Relaxed structures: P6/mmm TiB2(10-12) on Fm-3m MgO(100)

2 cells of TiB2(10-12) on 4 of MgO(100), with [10-1-1] along [011]; the film is strained by −2.2% and −3.8% in the plane and +0.6% along its normal. The learned potential PET-MAD placed the film on the substrate, for up to three pairs of terminations. DFT then relaxed up to 6 Å on each side of the interface, with the rest of the substrate held and the rest of the film rigid, and the same atoms of each slab alone.

The interface (32 B, 36 Mg, 36 O and 16 Ti atoms), relaxed in r2SCAN+rVV10:
120
Lattice="5.9181 0 0 0 5.9181 0 0 0 43.2" pbc="T T F"
Mg 2.956 0 7.02
Mg 5.915 0 7.02
O 1.477 1.479 7.004
O 4.436 1.479 7.004
Mg 2.956 2.959 7.02
Mg 5.915 2.959 7.02
O 1.477 4.438 7.004
O 4.436 4.438 7.004
O 2.956 -0.001 9.127
O 5.915 -0.001 9.127
Mg 1.477 1.479 9.108
Mg 4.436 1.479 9.108
O 2.956 2.958 9.127
O 5.915 2.958 9.127
Mg 1.477 4.438 9.108
Mg 4.436 4.438 9.108
Mg 2.957 0 11.203
Mg 5.916 0 11.203
O 1.478 1.479 11.22
O 4.437 1.479 11.22
Mg 2.957 2.959 11.203
Mg 5.916 2.959 11.203
O 1.478 4.438 11.22
O 4.437 4.438 11.22
O 0 0 13.303
O 2.959 0 13.303
Mg 1.48 1.48 13.303
Mg 4.439 1.48 13.303
O 0 2.959 13.303
O 2.959 2.959 13.303
Mg 1.48 4.439 13.303
Mg 4.439 4.439 13.303
Mg 0 0 15.395
Mg 2.959 0 15.395
O 1.48 1.48 15.395
O 4.439 1.48 15.395
Mg 0 2.959 15.395
Mg 2.959 2.959 15.395
O 1.48 4.439 15.395
O 4.439 4.439 15.395
O 0 0 17.488
O 2.959 0 17.488
Mg 1.48 1.48 17.488
Mg 4.439 1.48 17.488
O 0 2.959 17.488
O 2.959 2.959 17.488
Mg 1.48 4.439 17.488
Mg 4.439 4.439 17.488
Mg 0.01 0 19.584
Mg 2.951 0 19.584
O 1.481 1.48 19.578
O 4.44 1.48 19.589
Mg 0.01 2.959 19.584
Mg 2.951 2.959 19.584
O 1.481 4.439 19.578
O 4.44 4.439 19.589
O 0.035 0 21.691
O 2.929 0 21.693
Mg 1.482 1.48 21.686
Mg 4.441 1.48 21.654
O 0.035 2.959 21.691
O 2.929 2.959 21.693
Mg 1.482 4.439 21.686
Mg 4.441 4.439 21.654
O 4.443 1.48 23.634
O 4.443 4.439 23.634
Mg 3.081 0 23.832
Mg 5.811 0 23.834
Mg 3.081 2.959 23.832
Mg 5.811 2.959 23.834
O 1.481 1.48 23.952
O 1.481 4.439 23.952
Ti 1.554 1.48 25.951
Ti 1.554 4.439 25.951
B 3.891 1.48 26.398
B 3.891 4.44 26.398
B 3.16 0.001 26.651
B 3.16 2.96 26.651
Ti 5.358 0.001 27.321
Ti 5.358 2.96 27.321
B 1.705 0.001 27.717
B 1.705 2.96 27.717
B 0.973 1.48 28.179
B 0.973 4.44 28.179
Ti 3.213 1.48 28.666
Ti 3.213 4.44 28.666
B 5.464 1.48 29.135
B 5.464 4.44 29.135
B 4.741 0.001 29.583
B 4.741 2.96 29.583
Ti 1.073 0.001 30.04
Ti 1.073 2.96 30.04
B 3.317 0.001 30.517
B 3.317 2.96 30.517
B 2.596 1.48 30.96
B 2.596 4.44 30.96
Ti 4.841 1.48 31.44
Ti 4.841 4.44 31.44
B 1.166 1.481 31.893
B 1.166 4.44 31.893
B 0.449 0.001 32.351
B 0.449 2.96 32.351
Ti 2.688 0.001 32.816
Ti 2.688 2.96 32.816
B 4.931 0.001 33.276
B 4.931 2.96 33.276
B 4.202 1.481 33.726
B 4.202 4.44 33.726
Ti 0.56 1.479 34.169
Ti 0.56 4.438 34.169
B 2.769 1.481 34.693
B 2.769 4.44 34.693
B 2.054 0.001 35.151
B 2.054 2.96 35.151
Ti 4.333 0.001 35.58
Ti 4.333 2.96 35.58
B 0.589 0.002 36.036
B 0.589 2.961 36.036
B 5.738 1.48 36.314
B 5.738 4.439 36.314

The strained slab of P6/mmm TiB2(10-12) alone (32 B and 16 Ti atoms), relaxed in r2SCAN+rVV10:
48
Lattice="5.9181 0 0 0 5.9181 0 0 0 24" pbc="T T F"
Ti 1.566 1.481 6.847
Ti 1.566 4.44 6.847
B 3.882 1.481 7.234
B 3.882 4.44 7.234
B 3.166 0.002 7.511
B 3.166 2.961 7.511
Ti 5.361 0.002 8.157
Ti 5.361 2.961 8.157
B 1.715 0.002 8.556
B 1.715 2.961 8.556
B 0.982 1.481 9.031
B 0.982 4.44 9.031
Ti 3.223 1.481 9.519
Ti 3.223 4.44 9.519
B 5.469 1.481 9.978
B 5.469 4.44 9.978
B 4.748 0.002 10.432
B 4.748 2.961 10.432
Ti 1.08 0.002 10.884
Ti 1.08 2.961 10.884
B 3.325 0.002 11.364
B 3.325 2.961 11.364
B 2.605 1.481 11.811
B 2.605 4.44 11.811
Ti 4.85 1.481 12.288
Ti 4.85 4.44 12.288
B 1.174 1.481 12.741
B 1.174 4.44 12.741
B 0.457 0.002 13.199
B 0.457 2.961 13.199
Ti 2.697 0.001 13.664
Ti 2.697 2.96 13.664
B 4.94 0.002 14.125
B 4.94 2.961 14.125
B 4.211 1.482 14.574
B 4.211 4.441 14.574
Ti 0.569 1.48 15.018
Ti 0.569 4.439 15.018
B 2.778 1.482 15.542
B 2.778 4.44 15.542
B 2.063 0.001 16
B 2.063 2.96 16
Ti 4.342 0.001 16.429
Ti 4.342 2.96 16.429
B 0.598 0.002 16.885
B 0.598 2.961 16.885
B 5.746 1.481 17.163
B 5.746 4.44 17.163

The interface (32 B, 36 Mg, 36 O and 16 Ti atoms), relaxed in r2SCAN+rVV10:
120
Lattice="5.9181 0 0 0 5.9181 0 0 0 43.2" pbc="T T F"
Mg 2.956 0 7.081
Mg 5.915 0 7.081
O 1.477 1.479 7.065
O 4.436 1.479 7.065
Mg 2.956 2.959 7.081
Mg 5.915 2.959 7.081
O 1.477 4.438 7.065
O 4.436 4.438 7.065
O 2.956 -0.001 9.188
O 5.915 -0.001 9.188
Mg 1.477 1.479 9.169
Mg 4.436 1.479 9.169
O 2.956 2.958 9.188
O 5.915 2.958 9.188
Mg 1.477 4.438 9.169
Mg 4.436 4.438 9.169
Mg 2.957 0 11.264
Mg 5.916 0 11.264
O 1.478 1.479 11.281
O 4.437 1.479 11.281
Mg 2.957 2.959 11.264
Mg 5.916 2.959 11.264
O 1.478 4.438 11.281
O 4.437 4.438 11.281
O 0 0 13.364
O 2.959 0 13.364
Mg 1.48 1.48 13.364
Mg 4.439 1.48 13.364
O 0 2.959 13.364
O 2.959 2.959 13.364
Mg 1.48 4.439 13.364
Mg 4.439 4.439 13.364
Mg 0 0 15.456
Mg 2.959 0 15.456
O 1.48 1.48 15.456
O 4.439 1.48 15.456
Mg 0 2.959 15.456
Mg 2.959 2.959 15.456
O 1.48 4.439 15.456
O 4.439 4.439 15.456
O 0 0 17.549
O 2.959 0 17.549
Mg 1.48 1.48 17.549
Mg 4.439 1.48 17.549
O 0 2.959 17.549
O 2.959 2.959 17.549
Mg 1.48 4.439 17.549
Mg 4.439 4.439 17.549
Mg 2.963 0 19.649
O 4.439 1.48 19.641
Mg 2.963 2.959 19.649
O 4.439 4.439 19.641
Mg 5.916 0 19.652
O 1.481 1.48 19.65
Mg 5.916 2.959 19.652
O 1.481 4.439 19.65
O 5.898 0 21.747
Mg 1.502 1.48 21.747
Mg 4.422 1.48 21.743
O 5.898 2.959 21.747
Mg 1.502 4.439 21.747
Mg 4.422 4.439 21.743
O 2.98 0 21.753
O 2.98 2.959 21.753
Mg 0.05 0 23.81
O 1.484 1.48 23.78
Mg 0.05 2.959 23.81
O 1.484 4.439 23.78
O 4.438 1.48 23.917
O 4.438 4.44 23.917
Mg 2.883 0 23.988
Mg 2.883 2.96 23.988
B 4.66 1.482 25.561
B 4.66 4.441 25.561
B 3.971 0.002 26.241
B 3.971 2.961 26.241
Ti 0.195 0.002 26.712
Ti 0.195 2.961 26.712
B 2.468 0.002 27.034
B 2.468 2.961 27.034
B 1.752 1.482 27.489
B 1.752 4.441 27.489
Ti 3.976 1.482 27.988
Ti 3.976 4.441 27.989
B 0.316 1.482 28.462
B 0.316 4.441 28.462
B 5.516 0.002 28.948
B 5.516 2.961 28.948
Ti 1.838 0.002 29.386
Ti 1.838 2.961 29.386
B 4.073 0.002 29.847
B 4.073 2.961 29.847
B 3.357 1.482 30.31
B 3.357 4.441 30.31
Ti 5.599 1.482 30.783
Ti 5.599 4.441 30.783
B 1.931 1.482 31.246
B 1.931 4.441 31.246
B 1.213 0.002 31.694
B 1.213 2.961 31.694
Ti 3.446 0.002 32.172
Ti 3.446 2.962 32.172
B 5.7 0.002 32.617
B 5.7 2.962 32.617
B 4.975 1.482 33.06
B 4.975 4.442 33.06
Ti 1.308 1.481 33.522
Ti 1.308 4.44 33.522
B 3.546 1.482 34.021
B 3.546 4.441 34.021
B 2.817 0.003 34.493
B 2.817 2.962 34.493
Ti 5.112 0.002 34.886
Ti 5.112 2.961 34.886
B 1.377 0.003 35.566
B 1.377 2.962 35.566
B 0.64 1.482 35.818
B 0.64 4.441 35.818
Ti 2.996 1.483 36.234
Ti 2.996 4.443 36.234

The strained slab of P6/mmm TiB2(10-12) alone (32 B and 16 Ti atoms), relaxed in r2SCAN+rVV10:
48
Lattice="5.9181 0 0 0 5.9181 0 0 0 24" pbc="T T F"
B 4.709 1.484 6.831
B 4.709 4.443 6.831
B 3.97 0.005 7.147
B 3.97 2.964 7.147
Ti 0.224 0.005 7.538
Ti 0.224 2.964 7.538
B 2.484 0.005 7.985
B 2.484 2.964 7.985
B 1.763 1.484 8.424
B 1.763 4.443 8.424
Ti 3.974 1.484 8.961
Ti 3.974 4.443 8.961
B 0.332 1.484 9.381
B 0.332 4.443 9.381
B 5.524 0.005 9.848
B 5.524 2.964 9.848
Ti 1.844 0.005 10.312
Ti 1.844 2.964 10.312
B 4.09 0.005 10.784
B 4.09 2.964 10.784
B 3.37 1.484 11.237
B 3.37 4.443 11.237
Ti 5.614 1.484 11.7
Ti 5.614 4.443 11.7
B 1.943 1.484 12.174
B 1.943 4.443 12.174
B 1.225 0.005 12.621
B 1.225 2.964 12.621
Ti 3.458 0.005 13.099
Ti 3.458 2.964 13.099
B 5.712 0.005 13.545
B 5.712 2.964 13.545
B 4.987 1.485 13.988
B 4.987 4.444 13.988
Ti 1.32 1.484 14.449
Ti 1.32 4.443 14.449
B 3.558 1.484 14.949
B 3.558 4.444 14.949
B 2.829 0.005 15.42
B 2.829 2.964 15.42
Ti 5.123 0.004 15.814
Ti 5.123 2.963 15.814
B 1.389 0.005 16.493
B 1.389 2.964 16.493
B 0.652 1.485 16.745
B 0.652 4.444 16.745
Ti 3.008 1.486 17.162
Ti 3.008 4.445 17.162
